Relaxed point defects in Si8Ge (P21)

Each is one defect in a periodic cell, named by the atoms that it adds and removes. Nearby atoms may have rearranged, and its site needn't be the most stable one. Unless it was free, the lattice is the bulk crystal's, which may come from another functional.

One interstitial Ge atom (Ge9Si64, charge +4), loosely relaxed in r2SCAN+rVV10:
73
Lattice="8.7382 -5.3421 -0.0058 8.7382 5.3421 -0.0058 -3.4972 0 15.83" pbc="T T T"
Si 11.818 -2.312 0.275
Si 11.801 3.002 0.275
Si 7.423 -3.673 0.417
Si 7.433 1.68 0.408
Si 0.444 0.352 1.231
Si 9.201 0.368 1.243
Si 4.732 -1.033 1.274
Si 13.476 -1.007 1.326
Si 11.006 -3.672 1.99
Si 10.998 1.707 2.022
Si 6.481 -2.364 2.111
Si 6.475 2.977 2.112
Si 8.179 -1.006 2.874
Si 8.265 4.28 2.869
Si 3.933 0.329 3.016
Si 12.667 0.383 3.045
Si 10.157 -2.071 3.48
Si 10.026 3.029 3.68
Si 5.698 -3.652 3.921
Si 5.741 1.591 3.881
Si 16.085 0.181 4.563
Si 11.229 -0.367 4.746
Si 7.505 0.246 4.691
Si 2.597 -0.661 4.775
Ge 2.191 1.827 5.216
Ge 9.563 1.312 5.286
Ge 5.093 2.493 6.034
Ge 5.234 -2.752 6.096
Ge 0.464 0.237 6.207
Si 6.735 -0.931 6.537
Si 6.6 4.405 6.519
Si 3.242 -1.679 6.741
Si 11.894 -1.493 6.692
Si 10.139 2.37 7.336
Si 10.105 -2.918 7.496
Si 5.654 -4.481 7.709
Si 5.655 0.836 7.682
Si 8.19 -1.789 8.136
Si 8.29 3.634 8.059
Si 3.817 -0.314 8.526
Si 12.527 -0.272 8.569
Si 2.077 1.049 9.222
Si 10.721 1.073 9.167
Si 7.173 1.762 9.218
Si 7.172 -3.603 9.275
Ge 8.698 -0.036 9.727
Ge 0.014 -0.015 9.754
Ge 4.363 -1.426 10.562
Ge 4.363 3.914 10.578
Si 6.446 -2.433 11.149
Si 2.773 2.146 11.126
Si 11.48 2.156 11.079
Si 6.476 2.943 11.122
Si 8.221 -1.053 11.863
Si -0.492 -1.042 11.87
Si 3.954 0.362 12.101
Si 12.649 0.38 12.095
Si 1.31 -2.3 12.724
Si 10.044 -2.295 12.7
Si 5.712 -3.743 12.907
Si 5.753 1.599 12.882
Si 7.503 0.302 13.648
Si 2.978 -0.967 13.737
Si 11.701 -0.98 13.74
Si -1.253 0.313 13.654
Si 9.243 1.649 14.436
Si 0.496 1.661 14.427
Si 4.761 -2.311 14.529
Si 4.78 3.024 14.491
Si 6.538 -0.999 15.345
Si 6.543 4.339 15.336
Si 10.905 0.347 15.462
Si 2.16 0.367 15.462

One interstitial Ge atom (Ge9Si64, charge -2), loosely relaxed in r2SCAN+rVV10:
73
Lattice="8.7382 -5.3421 -0.0058 8.7382 5.3421 -0.0058 -3.4972 0 15.83" pbc="T T T"
Si 11.783 3.024 0.316
Si 7.399 -3.676 0.447
Si 11.752 -2.342 0.372
Si 7.389 1.712 0.431
Si 9.125 0.356 1.224
Si 4.771 -1.024 1.298
Si 0.444 0.346 1.257
Si 13.433 -1.01 1.362
Si 10.922 1.663 1.999
Si 10.959 -3.683 2.116
Si 6.479 -2.378 2.171
Si 6.461 2.999 2.171
Si 8.259 -1.071 2.888
Si 8.241 4.304 2.905
Si 3.952 0.304 3.05
Si 12.566 0.371 3.078
Si 9.965 2.948 3.669
Si 10.043 -2.348 3.843
Si 5.648 -3.75 3.944
Si 5.724 1.617 3.954
Si 2.635 -0.83 4.615
Si 7.475 -5.081 4.663
Si 7.483 0.21 4.677
Si 11.178 -0.494 4.768
Ge 9.555 1.24 5.293
Ge 2.268 1.325 5.435
Ge 8.433 -3.095 5.565
Ge 5.271 -2.768 6.142
Ge 5.244 2.659 6.103
Si 6.803 -0.938 6.596
Si 6.812 4.439 6.56
Si 3.229 -1.71 6.662
Si 11.98 -1.52 6.708
Si 10.127 2.377 7.331
Si 10.183 -2.846 7.394
Si 5.76 -4.468 7.73
Si 5.688 0.894 7.679
Si 8.304 3.571 8.135
Si 8.323 -1.689 8.226
Si 3.808 -0.264 8.407
Si 12.577 -0.198 8.517
Si 2.068 1.095 9.133
Si 10.751 1.09 9.159
Si 7.261 -3.538 9.264
Si 7.157 1.826 9.261
Ge 0.05 -0.009 9.725
Ge 8.705 0.058 9.814
Ge 4.362 -1.381 10.485
Ge 4.322 3.968 10.552
Si 2.734 -3.128 11.061
Si 6.444 -2.408 11.135
Si 2.731 2.175 11.079
Si 6.426 2.972 11.144
Si -0.511 -1.001 11.866
Si 8.203 -1.015 11.905
Si 3.926 0.389 12.052
Si 12.617 0.415 12.078
Si 1.291 -2.28 12.721
Si 10.023 -2.285 12.725
Si 5.691 -3.714 12.892
Si 5.707 1.628 12.895
Si 2.967 -0.941 13.722
Si 11.675 -0.933 13.735
Si -1.276 0.338 13.66
Si 7.453 0.314 13.686
Si 4.734 -2.321 14.532
Si 0.459 1.69 14.485
Si 9.209 1.671 14.457
Si 4.738 3.049 14.516
Si 6.525 4.349 15.347
Si 6.504 -1.015 15.369
Si 10.863 0.345 15.491
Si 2.151 0.365 15.454

One interstitial Ge atom (Ge9Si64, charge -4), relaxed in r2SCAN+rVV10:
73
Lattice="8.7382 -5.3421 -0.0058 8.7382 5.3421 -0.0058 -3.4972 0 15.83" pbc="T T T"
Si 11.816 -2.316 0.296
Si 11.8 3.088 0.305
Si 7.437 -3.685 0.452
Si 7.36 1.713 0.466
Si 9.114 0.362 1.242
Si 13.444 -0.971 1.326
Si 0.484 0.356 1.278
Si 4.787 -1.044 1.382
Si 2.328 1.661 2.024
Si 10.8 1.825 1.954
Si 6.549 -2.39 2.195
Si 6.452 3.063 2.263
Si 8.341 -1.107 2.942
Si 12.521 0.601 2.853
Si 8.244 4.367 2.979
Si 3.999 0.362 3.11
Si 10.219 -2.296 3.678
Si 10.017 3.082 3.763
Si 5.737 -3.767 3.974
Si 5.782 1.626 4.031
Ge 13.915 -0.889 4.378
Si 11.38 -0.508 4.628
Si 7.589 0.208 4.708
Si 7.675 -4.953 4.782
Si 2.581 -0.537 4.755
Ge 9.695 1.237 5.281
Ge 1.09 1.302 5.278
Ge 5.278 -2.736 6.102
Ge 5.251 2.522 6.298
Si 6.813 -0.934 6.594
Si 6.786 4.436 6.552
Si 3.243 -1.646 6.689
Si 11.973 -1.551 6.663
Si 10.226 -2.927 7.348
Si 10.163 2.388 7.323
Si 5.708 -4.493 7.676
Si 5.725 0.752 7.807
Si 8.319 -1.83 8.133
Si 8.312 3.522 8.133
Si 3.808 -0.33 8.517
Si 12.583 -0.27 8.495
Si 2.025 1.039 9.141
Si 10.795 1.072 9.139
Si 7.196 -3.574 9.244
Si 7.25 1.737 9.274
Ge -0.011 -0.056 9.738
Ge 8.793 -0.071 9.723
Ge 4.343 3.913 10.539
Ge 4.291 -1.44 10.572
Si 6.426 -2.415 11.108
Si 2.712 2.146 11.067
Si 11.424 2.14 11.095
Si 6.444 2.889 11.139
Si -0.535 -1.052 11.88
Si 8.222 -1.054 11.863
Si 3.87 0.365 12.104
Si 12.618 0.357 12.074
Si 10.029 -2.31 12.717
Si 1.269 -2.302 12.751
Si 5.671 -3.719 12.872
Si 5.678 1.595 12.907
Si -1.305 0.328 13.629
Si 11.709 -0.988 13.743
Si 7.454 0.305 13.656
Si 2.94 -0.972 13.779
Si 0.451 1.641 14.448
Si 4.746 -2.318 14.538
Si 9.189 1.658 14.476
Si 4.76 3.023 14.547
Si 6.534 4.362 15.337
Si 6.524 -1.008 15.368
Si 10.897 0.35 15.457
Si 2.125 0.361 15.501

One interstitial Ge atom (Ge9Si64, charge +1, atomic moments summing to 0.4 μB), relaxed in r2SCAN+rVV10:
73
Lattice="8.7382 -5.3421 -0.0058 8.7382 5.3421 -0.0058 -3.4972 0 15.83" pbc="T T T"
Si 11.84 -2.354 0.317
Si 11.83 2.989 0.309
Si 7.451 -3.701 0.44
Si 7.443 1.657 0.444
Si 9.222 0.324 1.237
Si 4.783 -1.048 1.313
Si 13.503 -1.041 1.344
Si 0.482 0.31 1.259
Si 2.294 1.631 2.026
Si 11.018 1.65 2.026
Si 6.505 -2.406 2.156
Si 6.515 2.964 2.161
Si 8.273 -1.087 2.894
Si 8.29 4.261 2.91
Si 3.981 0.318 3.048
Si 12.668 0.331 3.072
Si 10.15 -2.337 3.709
Si 10.05 2.953 3.688
Si 5.744 1.607 3.944
Si 5.75 -3.764 3.959
Si 7.621 -5.095 4.703
Si 2.662 -0.747 4.666
Si 11.234 -0.52 4.736
Si 7.506 0.216 4.729
Ge 1.222 1.051 5.26
Ge 9.608 1.221 5.283
Ge 8.147 -2.438 5.363
Ge 5.217 -2.77 6.133
Ge 5.245 2.656 6.067
Si 6.826 4.424 6.571
Si 3.208 -1.674 6.713
Si 11.956 -1.598 6.658
Si 6.636 -0.848 6.707
Si 10.187 -2.968 7.302
Si 10.145 2.352 7.331
Si 5.711 -4.512 7.707
Si 5.619 0.978 7.76
Si 8.304 3.519 8.149
Si 8.253 -1.825 8.175
Si 3.798 -0.283 8.482
Si 12.574 -0.308 8.488
Si 10.795 1.041 9.135
Si 2.017 1.053 9.155
Si 7.2 -3.636 9.28
Si 7.213 1.75 9.285
Ge 8.771 -0.045 9.744
Ge 0.023 -0.072 9.751
Ge 4.378 -1.424 10.518
Ge 4.39 3.908 10.537
Si 6.464 -2.441 11.138
Si 2.771 2.144 11.068
Si 11.51 2.137 11.059
Si 6.481 2.907 11.164
Si -0.477 -1.061 11.889
Si 8.252 -1.07 11.866
Si 3.947 0.354 12.07
Si 12.683 0.352 12.074
Si 1.337 -2.329 12.72
Si 10.071 -2.327 12.71
Si 5.738 -3.759 12.901
Si 5.738 1.579 12.906
Si 3.002 -0.987 13.733
Si 11.729 -0.988 13.738
Si -1.229 0.295 13.665
Si 7.507 0.284 13.657
Si 4.785 -2.348 14.529
Si 0.523 1.639 14.455
Si 9.258 1.632 14.45
Si 4.787 2.998 14.528
Si 6.567 4.311 15.349
Si 6.566 -1.043 15.352
Si 2.194 0.325 15.466
Si 10.921 0.32 15.48

One interstitial Ge atom (Ge9Si64, charge +3, atomic moments summing to 0.5 μB), loosely relaxed in r2SCAN+rVV10:
73
Lattice="8.7382 -5.3421 -0.0058 8.7382 5.3421 -0.0058 -3.4972 0 15.83" pbc="T T T"
Si 11.825 -2.31 0.263
Si 11.795 3.011 0.275
Si 7.42 -3.665 0.414
Si 7.426 1.684 0.418
Si 0.444 0.364 1.237
Si 9.203 0.37 1.248
Si 4.725 -1.027 1.287
Si 13.473 -0.999 1.326
Si 11.009 -3.651 1.982
Si 11.002 1.718 2.025
Si 6.478 -2.355 2.11
Si 6.477 2.99 2.121
Si 8.178 -1.007 2.881
Si 8.26 4.294 2.874
Si 3.931 0.351 3.025
Si 12.686 0.407 3.046
Si 10.164 -2.043 3.461
Si 10.025 3.043 3.682
Si 5.726 -3.654 3.926
Si 5.74 1.608 3.893
Si 7.401 -5.137 4.599
Si 11.24 -0.357 4.722
Si 7.5 0.251 4.692
Si 2.591 -0.645 4.776
Ge 2.135 1.823 5.189
Ge 9.569 1.312 5.277
Ge 5.107 2.517 6.038
Ge 5.229 -2.75 6.096
Ge 0.516 0.223 6.275
Si 6.73 -0.925 6.545
Si 6.638 4.395 6.527
Si 3.227 -1.681 6.74
Si 11.892 -1.504 6.665
Si 10.125 2.365 7.338
Si 10.114 -2.907 7.485
Si 5.662 -4.49 7.696
Si 5.644 0.84 7.691
Si 8.191 -1.799 8.137
Si 8.254 3.56 8.095
Si 3.808 -0.312 8.519
Si 12.535 -0.286 8.545
Si 2.062 1.046 9.218
Si 10.731 1.058 9.156
Si 7.164 1.735 9.238
Si 7.173 -3.618 9.268
Ge 8.712 -0.05 9.729
Ge 0.006 -0.045 9.739
Ge 4.362 -1.425 10.557
Ge 4.368 3.912 10.566
Si 6.447 -2.438 11.141
Si 2.77 2.145 11.119
Si 11.482 2.149 11.069
Si 6.467 2.916 11.127
Si -0.5 -1.053 11.869
Si 8.221 -1.057 11.861
Si 3.944 0.36 12.102
Si 12.657 0.372 12.083
Si 1.312 -2.308 12.714
Si 10.044 -2.298 12.702
Si 5.717 -3.744 12.902
Si 5.737 1.601 12.896
Si -1.253 0.308 13.649
Si 7.494 0.303 13.646
Si 2.97 -0.972 13.741
Si 11.699 -0.969 13.734
Si 0.5 1.657 14.427
Si 9.236 1.653 14.434
Si 4.764 -2.313 14.518
Si 4.768 3.027 14.504
Si 6.538 -1 15.347
Si 6.536 4.345 15.338
Si 2.162 0.362 15.463
Si 10.9 0.352 15.46

One interstitial Ge atom (Ge9Si64, charge -1, atomic moments summing to 0.4 μB), loosely relaxed in r2SCAN+rVV10:
73
Lattice="8.7382 -5.3421 -0.0058 8.7382 5.3421 -0.0058 -3.4972 0 15.83" pbc="T T T"
Si 11.787 3.023 0.317
Si 11.764 -2.341 0.365
Si 7.385 1.71 0.433
Si 7.407 -3.677 0.451
Si 9.129 0.354 1.224
Si 4.768 -1.024 1.301
Si 0.448 0.341 1.265
Si 13.437 -1.01 1.36
Si 10.924 1.665 1.998
Si 2.236 1.651 2.108
Si 6.474 -2.382 2.171
Si 6.463 3.003 2.173
Si 8.241 -1.057 2.889
Si 8.244 4.302 2.916
Si 3.963 0.305 3.056
Si 12.568 0.373 3.067
Si 9.972 2.949 3.675
Si 10.055 -2.302 3.782
Si 5.639 -3.749 3.94
Si 5.727 1.627 3.959
Si 2.631 -0.822 4.62
Si 7.463 -5.081 4.666
Si 7.484 0.22 4.688
Si 11.189 -0.484 4.764
Ge 9.561 1.243 5.297
Ge 2.218 1.351 5.383
Ge 8.443 -3.066 5.499
Ge 5.247 -2.762 6.134
Ge 5.246 2.663 6.103
Si 6.78 -0.936 6.596
Si 6.81 4.44 6.569
Si 3.22 -1.692 6.675
Si 11.977 -1.527 6.696
Si 10.13 2.381 7.334
Si 10.165 -2.829 7.395
Si 5.745 -4.469 7.729
Si 5.682 0.896 7.685
Si 8.304 3.569 8.144
Si 8.286 -1.702 8.23
Si 3.806 -0.259 8.43
Si 12.577 -0.214 8.511
Si 2.051 1.097 9.135
Si 10.759 1.087 9.155
Si 7.239 -3.553 9.279
Si 7.168 1.811 9.263
Ge 0.041 -0.015 9.737
Ge 8.721 0.045 9.809
Ge 4.359 -1.384 10.498
Ge 4.337 3.962 10.55
Si 2.739 -3.142 11.065
Si 6.445 -2.403 11.143
Si 2.738 2.174 11.078
Si 6.437 2.961 11.147
Si -0.508 -1.009 11.874
Si 8.211 -1.017 11.902
Si 3.927 0.387 12.063
Si 12.628 0.405 12.082
Si 1.295 -2.288 12.721
Si 10.029 -2.29 12.722
Si 5.694 -3.716 12.898
Si 5.712 1.624 12.901
Si 2.967 -0.946 13.727
Si 11.683 -0.942 13.74
Si -1.274 0.334 13.663
Si 7.462 0.315 13.687
Si 4.736 -2.321 14.535
Si 0.464 1.683 14.478
Si 9.218 1.67 14.46
Si 4.743 3.043 14.521
Si 6.508 -1.014 15.369
Si 6.528 4.347 15.351
Si 10.872 0.344 15.494
Si 2.15 0.363 15.456

One interstitial Ge atom (Ge9Si64, charge -3, atomic moments summing to 0.4 μB), loosely relaxed in r2SCAN+rVV10:
73
Lattice="8.7382 -5.3421 -0.0058 8.7382 5.3421 -0.0058 -3.4972 0 15.83" pbc="T T T"
Si 11.806 -2.313 0.301
Si 11.792 3.074 0.305
Si 7.431 -3.683 0.45
Si 7.353 1.713 0.462
Si 9.102 0.364 1.246
Si 13.441 -0.965 1.323
Si 0.479 0.362 1.278
Si 4.773 -1.04 1.377
Si 2.318 1.674 2.034
Si 10.793 1.817 1.96
Si 6.532 -2.387 2.188
Si 6.45 3.06 2.248
Si 8.321 -1.106 2.939
Si 12.529 0.605 2.854
Si 8.242 4.367 2.97
Si 3.992 0.369 3.106
Si 10.193 -2.287 3.688
Si 10.018 3.09 3.756
Si 5.73 -3.752 3.972
Si 5.772 1.634 4.03
Ge 13.895 -0.863 4.397
Si 11.329 -0.487 4.65
Si 7.569 0.205 4.706
Si 7.665 -4.955 4.771
Si 2.579 -0.535 4.752
Ge 1.08 1.294 5.279
Ge 9.667 1.257 5.276
Ge 5.276 -2.739 6.103
Ge 5.252 2.52 6.294
Si 6.816 -0.944 6.593
Si 6.787 4.432 6.551
Si 3.246 -1.645 6.685
Si 11.976 -1.553 6.664
Si 10.234 -2.937 7.344
Si 10.175 2.383 7.325
Si 5.714 -4.492 7.676
Si 5.726 0.752 7.803
Si 8.334 -1.833 8.133
Si 8.313 3.524 8.13
Si 3.819 -0.339 8.519
Si 12.594 -0.274 8.493
Si 2.044 1.037 9.14
Si 10.8 1.063 9.139
Si 7.211 -3.589 9.244
Si 7.253 1.734 9.274
Ge 0.012 -0.061 9.735
Ge 8.797 -0.074 9.732
Ge 4.356 3.91 10.537
Ge 4.318 -1.44 10.575
Si 6.441 -2.43 11.118
Si 2.729 2.141 11.07
Si 11.445 2.14 11.092
Si 6.452 2.885 11.141
Si 8.228 -1.056 11.87
Si -0.529 -1.048 11.876
Si 3.892 0.363 12.107
Si 12.635 0.355 12.07
Si 1.275 -2.302 12.743
Si 10.032 -2.32 12.715
Si 5.679 -3.727 12.881
Si 5.691 1.598 12.912
Si -1.3 0.322 13.639
Si 11.705 -0.984 13.733
Si 7.46 0.303 13.664
Si 2.942 -0.966 13.775
Si 4.745 -2.318 14.536
Si 0.448 1.645 14.452
Si 9.196 1.66 14.473
Si 4.753 3.02 14.543
Si 6.524 4.357 15.342
Si 6.515 -1.004 15.373
Si 10.895 0.349 15.451
Si 2.117 0.362 15.498

One interstitial Si atom (Ge8Si65, charge +2), relaxed in r2SCAN+rVV10:
73
Lattice="8.7382 -5.3421 -0.0058 8.7382 5.3421 -0.0058 -3.4972 0 15.83" pbc="T T T"
Si 11.82 -2.294 0.278
Si 11.808 3.049 0.293
Si 7.432 -3.646 0.404
Si 7.43 1.709 0.434
Si 9.213 0.397 1.241
Si 4.738 -0.989 1.319
Si 13.473 -0.983 1.317
Si 0.467 0.387 1.25
Si 11.011 -3.61 2.01
Si 11.009 1.745 2.036
Si 6.489 -2.339 2.105
Si 6.483 3.023 2.134
Si 8.235 -1.018 2.853
Si 8.256 4.318 2.881
Si 3.943 0.417 3.048
Si 12.665 0.399 3.051
Si 10.071 -2.205 3.621
Si 10.036 3.076 3.697
Si 5.745 -3.693 3.894
Si 5.749 1.659 3.917
Si 7.501 0.252 4.642
Si 7.548 -5.038 4.651
Si 2.484 -0.469 4.691
Si 11.23 -0.463 4.702
Si 9.62 -3.95 5.11
Ge 9.583 1.278 5.227
Ge 5.253 -2.717 6.039
Ge 5.23 2.64 6.049
Si 6.759 -0.898 6.536
Si 3.193 -1.645 6.649
Si 11.974 -1.546 6.618
Si 6.785 4.433 6.557
Ge 0.975 -0.27 7.075
Si 10.167 -2.867 7.223
Si 10.111 2.302 7.322
Si 5.678 -4.462 7.668
Si 5.651 0.871 7.653
Si 8.276 -1.805 8.086
Si 8.169 3.41 8.218
Si 3.805 -0.298 8.472
Si 12.563 -0.275 8.467
Si 2.04 1.116 9.112
Si 7.195 -3.587 9.218
Si 10.776 1.048 9.157
Si 7.127 1.62 9.324
Ge 8.77 -0.094 9.718
Ge -0.012 -0.04 9.765
Ge 4.362 -1.41 10.524
Ge 4.392 3.945 10.509
Si 2.757 -3.182 11.07
Si 6.463 -2.425 11.107
Si 2.774 2.186 11.072
Si 6.457 2.912 11.146
Si -0.496 -1.069 11.904
Si 8.238 -1.052 11.855
Si 3.928 0.38 12.063
Si 12.678 0.377 12.061
Si 1.333 -2.303 12.722
Si 10.054 -2.295 12.699
Si 5.73 -3.721 12.878
Si 5.709 1.62 12.91
Si 7.492 0.327 13.631
Si 11.71 -0.95 13.719
Si 2.978 -0.945 13.734
Si -1.243 0.334 13.652
Si 0.512 1.675 14.443
Si 9.234 1.676 14.445
Si 4.781 -2.293 14.504
Si 4.765 3.049 14.523
Si 6.549 -0.974 15.339
Si 6.542 4.367 15.343
Si 2.178 0.375 15.472
Si 10.905 0.366 15.455

One interstitial Si atom (Ge8Si65, charge +4), loosely relaxed in r2SCAN+rVV10:
73
Lattice="8.7382 -5.3421 -0.0058 8.7382 5.3421 -0.0058 -3.4972 0 15.83" pbc="T T T"
Si 11.829 -2.324 0.313
Si 11.822 3.005 0.297
Si 7.44 -3.677 0.427
Si 7.474 1.674 0.427
Si 0.476 0.35 1.245
Si 4.758 -1.022 1.318
Si 13.498 -1.013 1.33
Si 9.217 0.348 1.266
Si 11.008 -3.647 2.044
Si 11.043 1.69 2.037
Si 6.495 -2.366 2.124
Si 6.502 2.97 2.113
Si 8.252 -1.067 2.882
Si 8.309 4.273 2.892
Si 3.934 0.356 3.041
Si 12.678 0.335 3.073
Si 10.048 -2.298 3.691
Si 10.047 2.968 3.702
Si 5.715 -3.704 3.905
Si 5.787 1.596 3.888
Si 7.44 -5.143 4.615
Si 2.486 -0.474 4.743
Si 11.239 -0.539 4.715
Si 7.541 0.228 4.665
Ge 9.514 -4.055 5.236
Ge 9.642 1.22 5.303
Ge 5.215 -2.712 6.043
Ge 5.271 2.622 6.019
Si 6.765 -0.936 6.527
Si 3.274 1.042 6.591
Si 6.784 4.492 6.588
Si 3.17 -1.687 6.694
Si 11.936 -1.561 6.68
Si 10.108 2.353 7.34
Si 10.102 -2.929 7.354
Si 5.638 -4.444 7.69
Si 5.707 0.833 7.697
Si 8.257 3.522 8.12
Si 8.213 -1.78 8.178
Si 12.554 -0.293 8.527
Si 3.811 -0.364 8.563
Si 2.021 1.049 9.186
Si 10.762 1.058 9.152
Si 7.178 -3.616 9.257
Si 7.182 1.765 9.283
Ge -0.016 -0.065 9.727
Ge 8.734 -0.031 9.752
Ge 4.398 3.947 10.563
Ge 4.392 -1.453 10.659
Si 11.476 2.13 11.088
Si 2.788 2.178 11.083
Si 6.504 -2.441 11.158
Si 6.474 2.934 11.163
Si -0.477 -1.04 11.887
Si 8.254 -1.04 11.881
Si 3.942 0.401 12.106
Si 12.675 0.377 12.099
Si 1.324 -2.302 12.734
Si 10.061 -2.302 12.707
Si 5.735 -3.741 12.916
Si 5.76 1.605 12.912
Si 11.727 -0.98 13.742
Si -1.232 0.315 13.666
Si 7.514 0.306 13.665
Si 2.996 -0.964 13.753
Si 4.786 -2.306 14.541
Si 0.516 1.669 14.454
Si 9.26 1.654 14.453
Si 4.787 3.022 14.514
Si 6.571 -1.003 15.36
Si 6.565 4.335 15.353
Si 10.921 0.341 15.469
Si 2.171 0.366 15.48

One interstitial Si atom (Ge8Si65, charge -2), loosely relaxed in r2SCAN+rVV10:
73
Lattice="8.7382 -5.3421 -0.0058 8.7382 5.3421 -0.0058 -3.4972 0 15.83" pbc="T T T"
Si 11.785 3.029 0.315
Si 7.398 -3.675 0.449
Si 11.747 -2.341 0.383
Si 7.395 1.724 0.438
Si 9.133 0.363 1.22
Si 4.773 -1.017 1.294
Si 0.442 0.346 1.26
Si 13.435 -1.011 1.362
Si 10.934 1.662 2
Si 10.951 -3.682 2.13
Si 6.476 -2.373 2.17
Si 6.469 3.014 2.181
Si 8.255 -1.06 2.875
Si 8.252 4.32 2.927
Si 3.954 0.308 3.047
Si 12.577 0.365 3.085
Si 9.97 2.941 3.667
Si 10.012 -2.348 3.855
Si 5.665 -3.751 3.952
Si 5.726 1.618 3.952
Si 2.657 -0.854 4.604
Si 7.524 -5.035 4.698
Si 7.487 0.21 4.672
Si 11.175 -0.502 4.767
Ge 9.559 1.237 5.293
Ge 2.256 1.288 5.438
Si 8.511 -3.103 5.554
Ge 5.276 -2.783 6.144
Ge 5.253 2.662 6.099
Si 6.828 -0.977 6.571
Si 6.821 4.445 6.564
Si 3.237 -1.717 6.664
Si 11.964 -1.55 6.698
Si 10.127 2.376 7.331
Si 10.134 -2.85 7.374
Si 5.749 -4.481 7.738
Si 5.706 0.878 7.657
Si 8.307 3.571 8.141
Si 8.308 -1.682 8.245
Si 3.811 -0.256 8.395
Si 12.563 -0.218 8.508
Si 2.061 1.1 9.112
Si 10.748 1.086 9.157
Si 7.25 -3.543 9.273
Si 7.15 1.827 9.256
Ge 0.051 -0.009 9.73
Ge 8.698 0.067 9.823
Ge 4.356 -1.375 10.477
Ge 4.315 3.967 10.552
Si 2.732 -3.126 11.057
Si 6.437 -2.402 11.138
Si 2.718 2.178 11.07
Si 6.42 2.973 11.142
Si -0.515 -1.002 11.869
Si 8.197 -1.012 11.909
Si 3.917 0.393 12.045
Si 12.614 0.417 12.075
Si 1.29 -2.278 12.721
Si 10.016 -2.283 12.726
Si 5.687 -3.712 12.895
Si 5.699 1.631 12.894
Si 2.965 -0.935 13.721
Si 11.67 -0.93 13.732
Si -1.279 0.34 13.663
Si 7.446 0.318 13.687
Si 4.731 -2.318 14.533
Si 0.454 1.695 14.491
Si 9.206 1.671 14.456
Si 4.735 3.055 14.514
Si 6.523 4.35 15.349
Si 6.504 -1.014 15.37
Si 10.861 0.347 15.491
Si 2.155 0.375 15.455

One interstitial Si atom (Ge8Si65, charge -4), loosely relaxed in r2SCAN+rVV10:
73
Lattice="8.7382 -5.3421 -0.0058 8.7382 5.3421 -0.0058 -3.4972 0 15.83" pbc="T T T"
Si 11.808 -2.321 0.292
Si 11.796 3.077 0.303
Si 7.441 -3.693 0.459
Si 7.329 1.739 0.516
Si 9.094 0.366 1.245
Si 13.424 -0.961 1.317
Si 0.49 0.348 1.285
Si 4.793 -1.065 1.378
Si 2.34 1.65 2.024
Si 10.784 1.823 1.95
Si 6.555 -2.407 2.21
Si 6.406 3.126 2.341
Si 12.529 0.617 2.832
Si 8.36 -1.123 2.948
Si 8.247 4.38 3
Si 4.011 0.338 3.102
Si 10.262 -2.288 3.676
Si 10.012 3.075 3.77
Si 5.735 -3.787 3.988
Si 5.788 1.594 4.029
Si 13.948 -0.8 4.367
Si 11.502 -0.541 4.625
Si 2.586 -0.546 4.748
Si 7.616 0.2 4.71
Si 7.699 -4.917 4.789
Ge 9.745 1.202 5.275
Ge 1.117 1.31 5.273
Ge 5.27 -2.732 6.101
Ge 5.231 2.529 6.231
Si 6.748 4.456 6.495
Si 6.805 -0.927 6.59
Si 3.236 -1.646 6.689
Si 11.962 -1.572 6.689
Si 10.149 2.39 7.315
Si 10.214 -2.935 7.358
Si 5.699 -4.487 7.673
Si 5.706 0.781 7.776
Si 8.308 -1.83 8.135
Si 8.279 3.53 8.096
Si 3.812 -0.328 8.511
Si 12.575 -0.264 8.498
Si 2.024 1.031 9.144
Si 10.78 1.079 9.137
Si 7.191 -3.581 9.244
Si 7.23 1.745 9.26
Ge -0.014 -0.067 9.723
Ge 8.777 -0.063 9.722
Ge 4.346 3.915 10.538
Ge 4.299 -1.439 10.569
Si 6.426 -2.426 11.116
Si 2.717 2.141 11.068
Si 11.428 2.139 11.096
Si 6.441 2.886 11.141
Si 8.22 -1.056 11.863
Si -0.537 -1.05 11.874
Si 3.88 0.362 12.108
Si 12.62 0.354 12.077
Si 1.268 -2.3 12.75
Si 10.028 -2.317 12.715
Si 5.67 -3.724 12.88
Si 5.68 1.597 12.917
Si -1.307 0.319 13.631
Si 11.707 -0.991 13.744
Si 7.455 0.301 13.658
Si 2.938 -0.967 13.783
Si 0.448 1.634 14.447
Si 4.742 -2.321 14.543
Si 9.192 1.655 14.474
Si 4.749 3.013 14.569
Si 6.532 4.354 15.34
Si 6.515 -1.005 15.373
Si 10.898 0.348 15.456
Si 2.126 0.365 15.512
